Relaxed structures: amorphous Ge16Sb9Se75

A learned potential made each cell by melting and quenching, and DFT then relaxed it at 0 K.

A cell of the glass, with its volume free (Ge16Sb8Se73), relaxed in r2SCAN+rVV10:
97
Lattice="14.3122 0 0 0 14.3122 0 0 0 14.3122" pbc="T T T"
Se 13.105 2.825 0.121
Ge 13.518 7.701 0.1
Se 8.332 2.313 0.248
Se 3.41 9.67 0.308
Se 10.801 9.295 0.706
Se 8.134 12.637 0.89
Se 11.388 7.012 0.953
Ge 6.987 8.031 1.581
Se 13.054 12.327 1.615
Ge 8.695 0.445 1.737
Se 8.001 5.873 1.703
Se 4.143 11.326 1.837
Se 4.87 3.895 1.861
Se 0.237 8.823 1.917
Se 12.862 4.265 1.991
Ge 12.533 10.073 2.183
Se 0.752 5.047 2.251
Sb 2.194 13.828 2.312
Se 0.15 1.238 2.413
Se 4.754 7.622 2.359
Se 10.901 0.818 2.489
Se 3.765 2.341 3.231
Se 8.162 9.38 3.161
Ge 1.425 2.993 3.333
Se 0.408 12.161 3.279
Se 7.188 0.928 3.568
Se 6.086 13.123 3.568
Sb 4.693 9.676 4.01
Ge 8.198 5.797 4.065
Se 2.988 5.827 4.245
Se 11.467 6.889 4.442
Se 10.315 4.797 4.53
Se 12.52 9.796 4.541
Se 9.379 12.129 4.524
Ge 10.547 14.239 4.66
Se 2.18 9.565 4.768
Se 7.898 7.967 5.025
Se 2.441 14.046 4.998
Se 6.716 4.418 5.351
Se 0.455 3.139 5.548
Ge 4.707 13.587 5.476
Se 12.658 13.869 5.605
Ge 4.778 5.665 5.811
Se 10.608 10.636 5.775
Se 9.284 1.538 5.967
Ge 1.787 4.981 6.12
Se 4.98 7.886 6.7
Se 11.759 7.363 6.752
Ge 2.585 8.375 6.794
Se 4.385 11.584 6.765
Se 5.644 0.88 6.868
Se 11.049 2.571 7.181
Se 0.812 6.82 7.243
Se 3.665 4.409 7.513
Ge 11.856 0.403 7.669
Sb 9.361 6.791 7.666
Sb 3.372 1.284 8.174
Se 6.119 11.53 8.324
Se 10.075 13.468 8.645
Se 13.962 0.465 8.793
Se 8.876 9.098 8.766
Se 2.233 9.712 8.799
Se 12.667 10.583 9.437
Se 10.837 5.614 9.46
Se 13.623 2.68 9.639
Se 6.945 5.575 9.562
Se 2.941 13.419 9.635
Se 4.061 8.954 9.983
Se 4.881 2.343 10.053
Ge 5.183 12.911 10.071
Se 6.477 0.636 10.174
Ge 11.358 12.363 10.318
Se 1.475 3.028 10.374
Sb 10.799 9.04 10.541
Ge 8.896 4.925 10.658
Se 3.518 6.676 10.679
Se 9.022 2.536 10.761
Sb 6.891 7.54 11.626
Se 0.668 8.238 11.63
Se 12.543 14.012 11.623
Se 9.824 11.213 11.695
Se 5.799 11.732 12.047
Se 1.666 1.559 12.257
Se 8.821 6.165 12.68
Se 4.608 6.686 12.738
Se 13.094 9.337 12.748
Ge 10.056 2.183 12.847
Se 11.731 3.864 12.824
Se 2.439 11.061 12.985
Sb 7.048 13.867 13.024
Se 0.768 6.409 13.166
Se 10.824 14.256 13.205
Sb 4.934 2.897 13.724
Se 2.333 3.049 13.903
Se 7.253 9.18 13.914
Se 1.202 12.697 13.886
Se 4.859 0.364 14.175

A cell of the glass, with its volume free (Ge16Sb10Se76), relaxed in r2SCAN+rVV10:
102
Lattice="14.7308 0 0 0 14.7308 0 0 0 14.7308" pbc="T T T"
Se 4.234 9.039 0.098
Se 10.306 6.241 0.267
Ge 2.021 8.159 0.303
Se 0.243 12.144 0.318
Se 4.118 13.635 0.358
Se 2.326 5.967 1.159
Se 8.651 2.915 1.373
Se 12.344 2.996 1.492
Se 7.913 12.711 1.552
Se 6.578 6.238 1.734
Sb 11.817 7.772 1.719
Se 0.418 9.293 1.74
Ge 10.442 4.434 1.767
Se 13.809 4.716 2.226
Se 4.862 2.952 2.361
Ge 6.938 4.067 2.607
Sb 9.411 14.514 2.745
Se 10.16 9.442 2.984
Se 2.682 11.983 2.972
Se 13.565 13.884 2.955
Ge 2.299 6.738 3.43
Se 0.25 7.906 3.66
Se 4.115 8.175 3.84
Se 10.76 5.63 3.87
Sb 0.278 12.014 4.076
Se 7.402 0.756 4.153
Se 11.988 10.13 4.292
Se 12.965 4.929 4.378
Se 11.109 2.012 4.454
Se 6.328 12.382 4.611
Ge 3.969 12.695 4.837
Se 3.882 0.351 4.921
Se 0.099 2.063 4.937
Se 7.508 4.159 4.933
Se 10.031 13.114 4.933
Se 2.043 5.097 5.116
Se 7.477 6.511 5.111
Se 6.527 10.08 5.061
Sb 12.923 0.237 5.252
Se 4.312 4.545 5.465
Ge 5.115 6.777 5.494
Ge 1.734 0.658 5.864
Ge 8.733 0.05 6
Se 0.703 13.294 6.343
Se 10.078 1.939 6.586
Ge 11.743 9.534 6.632
Se 3.302 11.485 6.795
Se 11.203 7.237 6.917
Ge 5.178 10.037 7.037
Se 13.952 10.325 7.152
Se 4.678 7.767 7.587
Se 7.393 14.063 7.776
Se 1.985 1.779 7.948
Se 0.302 6.742 7.944
Se 10.197 10.808 7.908
Sb 8.311 9.012 8.237
Ge 12.761 6.679 8.643
Se 4.07 0.933 8.689
Se 6.349 4.34 8.679
Se 11.972 4.483 8.902
Ge 0.004 8.884 8.927
Se 6.455 10.71 8.909
Se 11.134 0.06 9.075
Se 14.124 12.768 9.611
Se 1.94 10.055 9.687
Ge 8.869 14.21 9.658
Se 2.618 4.385 9.899
Sb 9.31 2.939 10.143
Sb 4.789 2.923 10.211
Se 12.834 8.39 10.317
Se 1.239 14.128 10.281
Se 7.684 4.903 10.552
Se 12.101 13.201 10.645
Se 13.78 1.832 10.818
Se 8.112 8.594 10.812
Se 8.982 12.087 10.784
Se 7.821 1.025 11.117
Ge 12.633 3.858 11.143
Se 4.519 7.356 11.23
Se 9.935 7.389 11.638
Ge 2.824 8.99 11.665
Se 3.282 5.5 11.887
Se 14.031 5.565 12.012
Se 2.284 12.846 11.953
Sb 1.267 2.157 12.117
Se 10.607 3.504 12.326
Se 7.666 12.446 12.686
Se 0.943 8.291 12.93
Se 10.37 9.378 13.023
Se 4.815 0.079 13.096
Se 3.926 10.589 13.1
Se 13.52 12.933 13.345
Se 0.388 4.178 13.551
Se 10.286 0.016 13.704
Se 6.331 1.67 13.909
Se 12.343 9.154 14.231
Ge 1.905 13.671 14.201
Se 12.585 0.191 14.252
Se 6.278 5.398 14.297
Sb 9.629 12.331 14.386
Se 0.921 1.06 14.494
Sb 4.548 3.419 14.59

A cell of the glass, with its volume free (Ge16Sb8Se74), relaxed in r2SCAN+rVV10:
98
Lattice="14.3814 0 0 0 14.3814 0 0 0 14.3814" pbc="T T T"
Se 11.2 0.09 0.146
Se 11.278 2.412 0.279
Se 8.671 5.832 0.323
Ge 8.615 10.717 0.435
Se 1.803 4.656 0.633
Ge 1.969 10.635 0.768
Se 4.547 2.077 0.895
Sb 6.591 3.936 0.859
Se 3.369 8.724 0.999
Se 13.267 12.119 1.226
Sb 8.801 14.161 1.269
Se 6.893 9.389 1.424
Se 2.977 12.685 1.394
Se 13.63 6.706 1.921
Ge 8.303 7.453 1.976
Se 14.369 10.167 2.028
Se 9.88 11.813 2.159
Se 0.586 1.359 2.34
Se 13.139 4.481 2.433
Se 5.491 5.876 2.398
Se 10.337 8.453 2.755
Se 10.844 4.393 2.947
Se 6.257 13.328 2.923
Se 7.788 2.578 3.062
Se 2.442 8.131 3.098
Sb 1.162 13.37 3.255
Se 3.598 3.651 3.683
Se 7.249 6.347 3.81
Se 6.248 1.066 3.904
Ge 1.754 2.204 4.232
Sb 7.912 11.302 4.155
Se 3.297 9.649 4.642
Se 12.316 12.519 4.688
Se 9.459 9.137 4.789
Se 10.673 5.556 4.959
Se 2.519 0.17 5.186
Se 12.655 8.318 5.259
Se 3.342 5.207 5.462
Se 12.947 2.259 5.57
Se 5.259 8.651 5.581
Se 0.5 3.648 5.676
Se 0.387 7.387 5.727
Se 8.527 13.123 5.884
Ge 12.849 10.597 6
Se 6.297 10.582 6.229
Se 6.785 3.447 6.407
Sb 10.87 3.471 6.517
Se 12.152 13.895 6.649
Se 0.622 11.021 6.929
Sb 4.269 3.451 7.168
Ge 10.297 12.589 7.39
Ge 0.869 8.772 7.608
Se 11.171 10.406 7.682
Se 8.616 6.565 7.907
Ge 7.166 4.715 8.35
Se 3.024 8.083 8.325
Se 4.389 13.222 8.263
Se 12.027 4.733 8.474
Se 1.542 4.757 8.792
Se 10.958 1.155 8.992
Se 4.954 5.018 9.11
Se 0.633 1.411 9.173
Se 9.444 13.71 9.301
Se 5.158 0.728 9.352
Ge 10.003 5.437 9.485
Se 13.99 8.142 9.532
Se 2.648 12.58 9.748
Ge 1.617 6.887 9.854
Se 9.179 9.544 9.908
Se 8.479 3.686 10.039
Se 13.483 12.326 9.953
Sb 5.355 10.368 10.195
Se 5.954 7.878 10.438
Se 7.807 11.317 10.546
Ge 1.144 3.244 10.584
Ge 13.83 0.143 10.78
Se 11.785 1.272 11.162
Se 5.968 14.031 11.275
Se 10.847 6.564 11.411
Se 2.963 2.33 11.806
Se 12.097 11.684 11.752
Se 13.79 4.157 11.9
Ge 9.229 8.276 11.888
Se 2.491 6.813 12.035
Sb 3.664 13.013 12.169
Se 7.038 7.597 12.498
Se 4.829 10.721 12.695
Se 1.248 10.635 12.869
Se 9.721 3.069 12.992
Se 0.32 14.379 12.992
Se 5.29 5.029 13.209
Ge 0.718 5.674 13.18
Ge 13.866 12.153 13.277
Se 7.73 2.071 13.616
Se 10.308 9.433 13.712
Se 7.801 12.656 13.738
Ge 3.532 3.578 13.761
Se 13.316 7.032 14

A cell of the glass, with its volume free (Ge16Sb10Se76), relaxed in r2SCAN+rVV10:
102
Lattice="14.6069 0 0 0 14.6069 0 0 0 14.6069" pbc="T T T"
Se 9.401 10.86 0.305
Se 6.666 4.869 0.397
Se 3.542 12.384 0.44
Se 9.461 14.204 0.383
Ge 4.629 14.435 0.948
Se 12.904 12.254 1
Ge 14.157 10.232 1.113
Se 3.084 1.621 1.203
Se 9.525 7.245 1.194
Se 10.098 3.571 1.364
Sb 13.561 6.066 1.597
Se 7.586 11.547 1.692
Se 14.576 3.326 1.948
Se 1.253 7.175 1.949
Se 12.643 8.697 1.905
Sb 2.939 5.187 2.205
Ge 2.416 12.571 2.523
Se 4.537 7.147 2.735
Se 0.949 14.418 2.672
Se 1.102 10.635 3.019
Sb 9.495 13.73 2.966
Se 7.042 9.734 3.097
Se 5.591 14.155 3.119
Se 11.934 0.424 3.184
Se 5.712 3.667 3.239
Se 10.769 11.483 3.526
Sb 13.66 12.794 3.463
Se 6.18 5.879 3.985
Se 4.178 12.521 4.134
Ge 0.151 3.933 4.163
Se 13.086 5.733 4.242
Se 10.447 7.917 4.567
Se 2.298 4.742 4.791
Ge 8.631 9.44 4.867
Se 8.573 4.516 5.169
Se 5.079 2.655 5.291
Sb 0.515 7.329 5.264
Se 11.83 0.217 5.569
Se 9.524 11.535 5.571
Se 6.804 1.182 5.882
Se 13.775 9.481 6.005
Se 14.545 2.575 6.096
Ge 9.189 6.587 6.079
Se 12.216 2.385 6.291
Se 0.755 13.621 6.293
Se 3.414 8.158 6.433
Se 7.404 8.156 6.437
Sb 8.898 2.412 6.866
Se 2.959 14.252 6.868
Se 2.846 10.349 7.075
Se 6.236 12.057 7.152
Se 5.339 5.399 7.405
Se 14.386 6.186 7.525
Se 9.314 14.159 7.898
Ge 13.383 8.268 7.974
Se 10.308 6.06 8.093
Se 0.076 12.2 8.063
Se 2.53 3.138 8.424
Ge 4.196 7.222 8.518
Ge 4.708 10.811 8.512
Se 11.065 8.201 8.647
Se 12.585 13.001 8.701
Se 4.87 3.616 8.838
Se 2.577 0.847 8.854
Ge 7.432 13.172 8.884
Se 8.141 3.223 9.208
Se 5.596 8.852 9.537
Se 11.632 2.698 9.906
Se 2.501 6.397 9.924
Se 14.344 9.332 9.889
Se 6.247 0.239 10.106
Se 3.605 12.028 10.197
Sb 9.421 1.258 10.418
Se 7.679 11.582 10.647
Se 12.777 14.206 10.712
Se 12.039 6.201 10.917
Se 0.284 2.93 11.128
Se 6.399 5.992 11.377
Sb 4.007 4.911 11.471
Ge 13.037 8.254 11.578
Sb 5.62 12.832 11.671
Ge 12.684 2.933 11.987
Se 9.398 8.499 11.978
Se 13.829 12.418 11.95
Se 11.317 9.839 12.211
Se 2.282 14.467 12.241
Se 5.032 2.215 12.674
Se 8.682 2.545 12.709
Se 12.334 5.064 13.019
Se 1.35 3.671 13.077
Se 14.605 7.645 13.289
Ge 2.812 1.794 13.476
Ge 5.818 6.575 13.634
Se 0.441 13.548 13.551
Se 12.37 1.282 13.653
Se 3.487 6.38 13.67
Se 0.767 9.827 13.692
Se 6.31 0.682 14.104
Se 6.273 8.856 14.088
Sb 9.12 5.216 14.167
Ge 8.631 8.73 14.227
Ge 10.158 1.818 14.385

A cell of the glass, with its volume free (Ge16Sb8Se74), relaxed in r2SCAN+rVV10:
98
Lattice="14.5355 0 0 0 14.5355 0 0 0 14.5355" pbc="T T T"
Se 2.187 12.269 0.469
Se 6.924 2.838 0.587
Se 13.081 5.15 0.61
Se 4.232 5.702 0.747
Se 7.034 8.575 0.89
Ge 7.941 12.653 0.909
Se 0.72 5.974 1.083
Se 11.58 12.191 1.137
Se 8.613 6.544 1.249
Se 14.462 1.453 1.286
Se 9.569 10.896 1.278
Se 10.802 14.344 1.61
Sb 4.458 12.07 1.788
Se 2.096 2.201 1.946
Ge 5.809 4.421 1.931
Se 10.421 7.406 2.174
Se 10.112 3.084 2.354
Se 5.255 14.477 2.447
Se 8.054 1.985 2.466
Se 3.185 8.61 2.789
Sb 0.95 4.239 3.031
Se 13.948 8.68 3.014
Se 7.066 9.426 3.015
Se 7.142 13.226 3.116
Se 7.377 5.672 3.186
Se 4.545 3.341 3.697
Se 1.257 12.079 3.798
Ge 1.377 9.682 3.945
Se 3.171 5.225 4.04
Se 12.421 10.137 4.086
Se 13.609 0.14 4.215
Ge 5.091 8.798 4.265
Se 10.184 3.924 4.601
Se 12.491 4.113 4.617
Se 10.469 12.688 5.126
Se 4.89 10.797 5.529
Se 3.986 13.985 5.548
Ge 13.328 2.084 5.581
Se 11.228 7.073 5.744
Se 5.613 6.991 5.77
Se 8.87 7.136 6.012
Ge 12.393 13.74 6.03
Se 6.922 2.042 6.084
Se 1.019 2.634 6.226
Se 12.171 9.152 6.228
Ge 1.091 11.882 6.17
Se 1.417 9.503 6.296
Sb 1.047 5.229 6.626
Sb 4.416 1.743 6.789
Se 7.358 12.853 7.068
Se 9.547 12.07 7.249
Se 11.918 1.204 7.254
Se 13.573 12.165 7.362
Se 2.629 13.238 7.363
Se 3.391 4.969 7.689
Se 4.473 7.91 7.652
Se 5.553 9.978 7.665
Ge 7.278 0.58 7.925
Ge 8.845 6.286 8.256
Se 10.778 4.858 8.467
Se 6.972 4.929 8.813
Se 14.491 5.41 9.014
Se 5.225 0.79 9.096
Se 9.138 1.121 9.222
Sb 11.62 8.057 9.471
Se 2.007 9.148 9.475
Se 1.872 2.026 9.665
Se 8.972 8.034 9.791
Se 11.73 10.587 9.84
Sb 2.222 4.592 10.008
Se 7.962 11.7 10.052
Se 0.159 8.211 10.733
Ge 11.019 4.777 10.832
Se 12.563 2.948 10.904
Ge 7.304 5.02 11.154
Se 3.606 12.225 11.234
Sb 8.624 13.964 11.154
Se 11.19 13.585 11.306
Ge 2.504 10.186 11.555
Se 11.887 6.822 11.775
Ge 1.8 1.641 11.996
Se 5.435 3.728 11.96
Se 9.19 3.971 12.129
Se 8.543 10.823 12.181
Se 6.817 7.088 12.257
Se 0.239 10.056 12.328
Sb 11.152 11.176 12.258
Se 0.433 14.263 12.307
Se 2.966 6.904 12.36
Se 12.078 2.048 13.008
Se 1.24 3.746 12.975
Ge 4.961 5.8 13.028
Se 3.933 8.98 13.007
Ge 2.554 13.417 12.99
Se 3.81 0.871 13.064
Ge 13.851 3.099 14.21
Se 6.012 12.012 14.206
Se 9.188 14.41 14.402

A cell of the glass, with its volume free (Ge16Sb10Se76), relaxed in r2SCAN+rVV10:
102
Lattice="14.6117 0 0 0 14.6117 0 0 0 14.6117" pbc="T T T"
Se 3.095 5.268 0.002
Se 13.091 8.299 0.082
Se 2.405 14.333 0.147
Ge 7.389 2.691 0.311
Se 5.152 1.986 0.432
Se 8.075 11.704 0.444
Se 14.076 4.826 0.529
Se 7.104 4.98 0.818
Se 11.775 4.713 0.853
Se 11.501 13.954 1.019
Se 0.204 0.126 1.055
Ge 4.838 4.445 1.436
Se 2.244 8.581 1.405
Se 0.087 11.66 1.356
Se 6.411 13.066 1.388
Se 8.752 8.087 1.551
Sb 4.58 11.21 1.648
Se 8.862 1.532 1.712
Ge 14.595 9.29 1.733
Se 11.456 10.278 2.306
Ge 12.65 12.328 2.385
Sb 8.862 10.493 2.646
Se 4.71 6.645 2.674
Sb 11.83 6.373 2.915
Se 0.868 1.28 2.991
Se 3.058 12.723 3.071
Se 4.306 2.933 3.273
Sb 7.273 0.813 3.644
Se 5.574 9.84 3.64
Se 11.664 1.943 3.818
Se 9.721 5.214 3.902
Se 14.272 8.852 4.015
Se 6.421 5.943 4.138
Se 9.079 13.621 4.216
Se 13.475 4.908 4.328
Ge 13.608 0.746 4.378
Sb 0.89 6.543 4.495
Se 13.129 13.034 4.63
Se 3.184 3.994 5.09
Ge 10.174 0.807 5.337
Se 5.925 11.48 5.293
Ge 3.711 12.367 5.32
Se 8.301 2.233 5.613
Ge 4.816 5.601 5.82
Se 10.381 11.205 5.926
Se 3.852 7.818 5.993
Ge 10.299 5.712 6.141
Se 0.011 1.879 6.199
Se 11.671 7.655 6.235
Se 1.921 10.981 6.162
Se 3.808 14.549 6.207
Se 7.902 8.222 6.371
Se 0.286 6.868 7.015
Ge 10.052 9.204 6.987
Se 11.412 3.91 7.203
Sb 1.448 0.039 7.346
Se 11.362 0.302 7.307
Se 8.377 6.152 7.505
Ge 2.485 7.175 7.774
Se 7.814 13.203 7.919
Se 5.448 5.098 8.066
Sb 10.344 12.743 8.382
Ge 2.454 10.839 8.473
Se 3.158 5.077 8.647
Se 2.418 1.999 8.729
Sb 7.246 10.049 8.693
Se 9.771 3.505 8.848
Se 4.553 11.724 8.878
Se 9.754 9.426 9.34
Se 6.786 1.858 9.393
Se 14.098 4.202 9.57
Se 2.257 8.71 9.583
Se 0.78 11.926 9.829
Ge 7.783 14.401 9.982
Se 6.097 8.158 10.086
Se 13.878 0.347 10.232
Se 3.248 0.413 10.248
Se 12.607 5.914 10.241
Se 13.972 10.01 10.275
Ge 10.779 4.505 10.823
Se 9.944 14.16 10.771
Sb 4.732 10.067 11.142
Se 12.067 11.036 11.099
Ge 13.708 2.526 11.229
Se 7.149 11.203 11.438
Ge 1.268 0.327 11.553
Se 6.311 13.408 11.628
Se 5.497 4.848 11.713
Sb 5.883 2.27 11.836
Se 9.147 5.533 12.238
Se 11.662 2.853 12.302
Se 3.303 4.385 12.447
Se 10.236 7.66 12.66
Se 8.316 2.308 12.76
Se 0.803 2.253 12.864
Se 1.754 13.034 12.925
Se 12.88 11.4 13.314
Se 14.313 6.645 13.623
Se 4.758 8.462 13.625
Se 12.645 13.718 13.588
Se 2.506 8.895 13.699
Se 8.559 8.698 13.841
